Relaxed crystal structures

NbMoS4 (Pm), relaxed in optB86b-vdW:
{"group": "Pm", "cell": {"a": 5.647, "b": 3.256, "c": 6.288, "beta": 107.54}, "sites": [["Nb", "1a", 0, 0, 0], ["Mo", "1b", 0.4931, 0.5, 0.9995], ["S", "1a", 0.5716, 0, 0.7426], ["S", "1a", 0.7438, 0, 0.256], ["S", "1b", 0.0788, 0.5, 0.7368], ["S", "1b", 0.255, 0.5, 0.2613]]}

TaMoSe2S2 (P-6m2), relaxed in optB86b-vdW:
{"group": "P-6m2", "cell": {"a": 3.31, "c": 12.591}, "sites": [["Ta", "1a", 0, 0, 0], ["Mo", "1d", "1/3", "2/3", 0.5], ["Se", "2g", 0, 0, 0.3673], ["S", "2h", "1/3", "2/3", 0.1246]]}

Ta2MoSeS5 (Cm), relaxed in optB86b-vdW:
{"group": "Cm", "cell": {"a": 5.71, "b": 9.866, "c": 6.406, "beta": 107.13}, "sites": [["Ta", "4b", 0, 0.1678, 0], ["Mo", "2a", 0.4931, 0, 0.0014], ["Se", "2a", 0.9181, 0, 0.2833], ["S", "2a", 0.7432, 0, 0.753], ["S", "4b", 0.2496, 0.1648, 0.7458], ["S", "4b", 0.4173, 0.1647, 0.2559]]}

TaMoTe4 (Pmn21), relaxed in optB86b-vdW:
{"group": "Pmn2_1", "cell": {"a": 3.532, "b": 6.496, "c": 13.499}, "sites": [["Ta", "2a", 0, 0.0661, 0], ["Mo", "2a", 0, 0.5749, 0.4862], ["Te", "2a", 0, 0.188, 0.3887], ["Te", "2a", 0, 0.3288, 0.8389], ["Te", "2a", 0, 0.669, 0.0975], ["Te", "2a", 0, 0.8309, 0.6491]]}

Ta2MoS6 (Cm), relaxed in optB86b-vdW:
{"group": "Cm", "cell": {"a": 5.669, "b": 9.819, "c": 6.341, "beta": 107.29}, "sites": [["Ta", "4b", 0, 0.1667, 0], ["Mo", "2a", 0.5001, 0, -0.0001], ["S", "2a", 0.0858, 0, 0.7415], ["S", "2a", 0.2571, 0, 0.2577], ["S", "4b", 0.0783, 0.3357, 0.7415], ["S", "4b", 0.25, 0.3357, 0.2578]]}
